Relaxed structures: Fr2PdSe2

In Fr2PdSe2, one Se atom in 14 was replaced by P, Cl or As. All runs used one cell of 35 atoms, in which the atoms and the lattice relaxed.

P substituting for Se in Fr2PdSe2 (Immm), 1 in 14, spin-polarized, relaxed in HSE06:
35
Lattice="0 0 10.9709 7.7939 7.9711 0 -9.7435 3.9867 -5.4855" pbc="T T T"
Fr -3.899 7.961 -3.446
Fr -5.853 4.006 -2.102
Fr -1.933 3.992 -2.108
Fr -1.965 11.925 -2.084
Se -3.89 1.613 0
Se 0.008 1.589 0
Se 0.05 6.361 0
Se 3.896 6.403 0
Se -3.896 6.452 0
Pd -5.815 7.985 0
Pd -1.985 7.993 0
Pd 1.948 7.999 0
Pd 5.847 7.983 0
P -3.903 9.309 0
Se 0.01 9.609 0
Fr -5.853 4.006 2.102
Fr -1.933 3.992 2.108
Fr 1.953 3.985 2.118
Fr -1.965 11.925 2.084
Fr -3.899 7.961 3.446
Fr 0.002 7.985 3.365
Fr 3.895 7.956 3.392
Se -5.838 2.4 5.485
Se -1.948 2.409 5.485
Se 1.888 2.365 5.485
Pd -7.793 3.986 5.485
Pd -3.897 3.996 5.485
Pd -0.001 4.007 5.485
Se -5.848 5.579 5.485
Se -1.954 5.594 5.485
Se 1.938 5.618 5.485
Se -1.951 10.374 5.485
Fr 0.002 7.985 7.606
Fr 3.895 7.956 7.579
Fr 1.953 3.985 8.852

P substituting for Se in Fr2PdSe2 (Immm), 1 in 14, spin-polarized, relaxed in PBEsol:
35
Lattice="0 0 10.7707 7.7531 7.7364 0 -9.6907 3.8675 -5.3854" pbc="T T T"
Fr -3.878 7.73 -3.363
Fr -5.818 3.887 -2.069
Fr -1.925 3.873 -2.073
Fr -1.956 11.564 -2.047
Se -3.87 1.586 0
Se 0.007 1.565 0
Se -3.874 6.229 0
Se 0.038 6.156 0
Se 3.872 6.183 0
Pd 5.816 7.743 0
Pd -5.79 7.757 0
Pd -1.967 7.766 0
Pd 1.936 7.762 0
P -3.882 9.075 0
Se 0.014 9.353 0
Fr -1.956 11.564 2.047
Fr -5.818 3.887 2.069
Fr -1.925 3.873 2.073
Fr 1.942 3.867 2.08
Fr 3.885 7.708 3.333
Fr 0.002 7.752 3.302
Fr -3.878 7.73 3.363
Se -1.935 2.311 5.385
Se 1.889 2.28 5.385
Pd -7.749 3.864 5.385
Pd -3.875 3.875 5.385
Pd 0.001 3.892 5.385
Se -5.816 5.439 5.385
Se -1.943 5.454 5.385
Se 1.925 5.481 5.385
Se -1.938 10.038 5.385
Se 1.949 10.034 5.385
Fr 3.885 7.708 7.438
Fr 0.002 7.752 7.469
Fr 1.942 3.867 8.69

P substituting for Se in Fr2PdSe2 (Immm), 1 in 14, spin-polarized, relaxed in r2SCAN:
35
Lattice="0 0 10.9816 7.8074 7.9552 0 -9.7599 3.9783 -5.4908" pbc="T T T"
Fr -3.906 7.947 -3.432
Fr -5.862 3.997 -2.115
Fr -1.939 3.984 -2.118
Fr -1.969 11.899 -2.096
Se -3.9 1.622 0
Se 0.007 1.599 0
Se 0.041 6.338 0
Se -3.903 6.413 0
Se 3.9 6.372 0
Pd -5.815 7.981 0
Pd -1.997 7.988 0
Pd 1.948 7.981 0
Pd 5.855 7.964 0
P -3.911 9.317 0
Se 0.008 9.604 0
Fr -5.862 3.997 2.115
Fr -1.939 3.984 2.118
Fr 1.955 3.977 2.127
Fr -1.969 11.899 2.096
Fr -3.906 7.947 3.432
Fr 3.907 7.935 3.387
Fr 0.003 7.969 3.361
Se -1.95 2.387 5.491
Se 1.901 2.352 5.491
Pd -7.806 3.976 5.491
Pd -3.901 3.986 5.491
Pd 0.002 3.997 5.491
Se -5.858 5.582 5.491
Se -1.954 5.596 5.491
Se 1.944 5.62 5.491
Se -1.954 10.336 5.491
Se 1.961 10.333 5.491
Fr 3.907 7.935 7.594
Fr 0.003 7.969 7.62
Fr 1.955 3.977 8.855

Cl substituting for Se in Fr2PdSe2 (Immm), 1 in 14, spin-polarized, relaxed in HSE06:
35
Lattice="0 0 10.9287 7.8877 8.0422 0 -9.7901 3.9516 -5.4643" pbc="T T T"
Fr -3.897 8 -3.305
Fr -5.847 4.043 -2.072
Fr -1.944 3.979 -2.097
Se -0.012 1.583 0
Se -3.783 6.418 0
Se 3.991 6.4 0
Se 0.044 6.458 0
Pd -5.983 7.795 0
Pd -1.804 8.049 0
Pd 2.05 7.989 0
Pd 5.933 8.016 0
Se 0.139 9.592 0
Se 3.978 9.588 0
Cl -3.528 9.827 0
Fr -5.847 4.043 2.072
Fr -1.944 3.979 2.097
Fr 1.962 3.994 2.125
Fr 0.016 0.022 3.328
Fr -3.897 8 3.305
Fr 0.035 7.995 3.408
Fr 3.96 7.987 3.387
Se 1.778 2.299 5.464
Se -5.883 2.381 5.464
Se -2.012 2.393 5.464
Pd -7.84 3.959 5.464
Pd -3.95 3.985 5.464
Pd -0.069 3.978 5.464
Se -5.899 5.573 5.464
Se -2.009 5.59 5.464
Se 1.906 5.569 5.464
Se -1.9 10.392 5.464
Fr 0.035 7.995 7.521
Fr 3.96 7.987 7.541
Fr 0.016 0.022 7.601
Fr 1.962 3.994 8.803

Cl substituting for Se in Fr2PdSe2 (Immm), 1 in 14, spin-polarized, relaxed in PBEsol:
35
Lattice="0 0 10.7348 7.7707 7.7549 0 -9.7099 3.874 -5.3674" pbc="T T T"
Fr -3.884 7.745 -3.258
Fr -9.704 3.872 -2.069
Fr -5.812 3.886 -2.053
Fr -1.942 3.878 -2.052
Se -3.872 1.554 0
Se 0.005 1.563 0
Se -3.875 6.18 0
Se 0.021 6.181 0
Se 3.901 6.168 0
Pd -1.878 7.746 0
Pd 1.962 7.737 0
Pd 5.84 7.742 0
Se 0.045 9.34 0
Cl -3.871 9.418 0
Fr -9.704 3.872 2.069
Fr -5.812 3.886 2.053
Fr -1.942 3.878 2.052
Fr 1.938 3.872 2.067
Fr -3.884 7.745 3.258
Fr -0.003 7.757 3.305
Fr 3.879 7.76 3.305
Se -1.951 2.296 5.367
Se 1.9 2.297 5.367
Pd -7.764 3.87 5.367
Pd -3.894 3.869 5.367
Pd -0.022 3.874 5.367
Pd 3.819 3.854 5.367
Se -5.824 5.447 5.367
Se -1.963 5.449 5.367
Se 1.904 5.463 5.367
Se -1.933 10.047 5.367
Se 1.943 10.052 5.367
Fr -0.003 7.757 7.43
Fr 3.879 7.76 7.429
Fr 1.938 3.872 8.668

Cl substituting for Se in Fr2PdSe2 (Immm), 1 in 14, spin-polarized, relaxed in r2SCAN:
35
Lattice="0 0 10.9288 7.8809 8.014 0 -9.7946 3.9503 -5.4644" pbc="T T T"
Fr -3.904 7.989 -3.293
Fr -9.782 3.959 -2.135
Fr -5.85 4.027 -2.085
Fr -1.947 3.973 -2.105
Se -0.008 1.594 0
Se -3.818 6.389 0
Se 0.031 6.414 0
Se 3.974 6.369 0
Pd -5.974 7.8 0
Pd -1.828 8.016 0
Pd 2.03 7.969 0
Pd 5.925 7.99 0
Se 0.117 9.595 0
Se 3.968 9.576 0
Cl -3.61 9.788 0
Fr -9.782 3.959 2.135
Fr -5.85 4.027 2.085
Fr -1.947 3.973 2.105
Fr 1.96 3.983 2.126
Fr -3.904 7.989 3.293
Fr 0.028 7.976 3.389
Fr 3.956 7.964 3.377
Se 1.808 2.302 5.464
Se -1.998 2.372 5.464
Pd -7.839 3.956 5.464
Pd -3.943 3.977 5.464
Pd -0.054 3.974 5.464
Se -5.891 5.581 5.464
Se -2.002 5.596 5.464
Se 1.921 5.574 5.464
Se -1.911 10.351 5.464
Se 2 10.376 5.464
Fr 0.028 7.976 7.54
Fr 3.956 7.964 7.551
Fr 1.96 3.983 8.802

As substituting for Se in Fr2PdSe2 (Immm), 1 in 14, spin-polarized, relaxed in HSE06:
35
Lattice="0 0 10.9791 7.8091 7.9862 0 -9.7621 3.9938 -5.4896" pbc="T T T"
Fr -3.906 7.96 -3.456
Fr -5.858 4.017 -2.097
Fr -1.931 4.009 -2.103
Fr -1.96 11.971 -2.104
Se -3.889 1.613 0
Se 0.009 1.594 0
Se 0.077 6.358 0
Se 3.92 6.412 0
Se -3.901 6.472 0
Pd -5.869 7.974 0
Pd -1.942 7.984 0
Pd 1.97 8.004 0
Pd 5.866 7.998 0
As -3.911 9.416 0
Se 0.027 9.607 0
Fr -5.858 4.017 2.097
Fr -1.931 4.009 2.103
Fr 1.966 3.989 2.124
Fr -1.96 11.971 2.104
Fr -0.008 7.993 3.367
Fr 3.882 8.001 3.378
Fr -3.906 7.96 3.456
Se -5.861 2.406 5.49
Se -1.967 2.408 5.49
Se 1.874 2.352 5.49
Pd -7.811 3.995 5.49
Pd -3.914 3.996 5.49
Pd -0.016 3.998 5.49
Se -5.863 5.583 5.49
Se -1.965 5.589 5.49
Se 1.926 5.606 5.49
Se -1.954 10.395 5.49
Fr -0.008 7.993 7.612
Fr 3.882 8.001 7.601
Fr 1.966 3.989 8.856

As substituting for Se in Fr2PdSe2 (Immm), 1 in 14, spin-polarized, relaxed in PBEsol:
35
Lattice="0 0 10.779 7.7686 7.7494 0 -9.71 3.8739 -5.3895" pbc="T T T"
Fr -3.884 7.732 -3.377
Fr -5.825 3.898 -2.063
Fr -1.925 3.889 -2.068
Fr -1.95 11.603 -2.065
Se -3.869 1.587 0
Se 0.008 1.572 0
Se 0.069 6.149 0
Se 3.897 6.191 0
Se -3.88 6.251 0
Pd -1.924 7.749 0
Pd 1.958 7.766 0
Pd 5.835 7.758 0
As -3.889 9.179 0
Se 0.032 9.351 0
Fr -5.825 3.898 2.063
Fr -1.925 3.889 2.068
Fr 1.956 3.868 2.086
Fr -1.95 11.603 2.065
Fr 3.869 7.747 3.32
Fr -0.007 7.759 3.304
Fr -3.884 7.732 3.377
Se -1.955 2.308 5.39
Se 1.871 2.265 5.389
Pd -7.768 3.874 5.389
Pd -3.891 3.877 5.39
Pd -0.015 3.882 5.39
Pd 3.865 3.866 5.389
Se -5.83 5.443 5.389
Se -1.953 5.449 5.39
Se 1.911 5.47 5.39
Se -1.94 10.058 5.389
Se 1.941 10.056 5.39
Fr 3.869 7.747 7.459
Fr -0.007 7.759 7.475
Fr 1.956 3.868 8.693

As substituting for Se in Fr2PdSe2 (Immm), 1 in 14, spin-polarized, relaxed in r2SCAN:
35
Lattice="0 0 10.9892 7.8225 7.969 0 -9.7785 3.9848 -5.4946" pbc="T T T"
Fr -3.912 7.947 -3.441
Fr -5.866 4.008 -2.109
Fr -1.937 3.999 -2.114
Fr -1.965 11.94 -2.115
Se -3.898 1.622 0
Se 0.007 1.605 0
Se 0.068 6.334 0
Se -3.907 6.435 0
Se 3.923 6.381 0
Pd -1.952 7.976 0
Pd 1.969 7.986 0
Pd 5.873 7.979 0
As -3.918 9.418 0
Se 0.025 9.603 0
Fr -5.866 4.008 2.109
Fr -1.937 3.999 2.114
Fr 1.968 3.979 2.132
Fr -1.965 11.94 2.115
Fr -3.912 7.947 3.441
Fr -0.007 7.977 3.364
Fr 3.893 7.977 3.375
Se 1.887 2.338 5.495
Se -1.968 2.385 5.495
Pd -7.824 3.985 5.495
Pd -3.917 3.986 5.495
Pd -0.012 3.989 5.495
Pd 3.907 3.982 5.495
Se -5.871 5.585 5.495
Se -1.964 5.59 5.495
Se 1.93 5.61 5.495
Se -1.957 10.356 5.495
Se 1.953 10.354 5.495
Fr -0.007 7.977 7.626
Fr 3.893 7.977 7.614
Fr 1.968 3.979 8.857
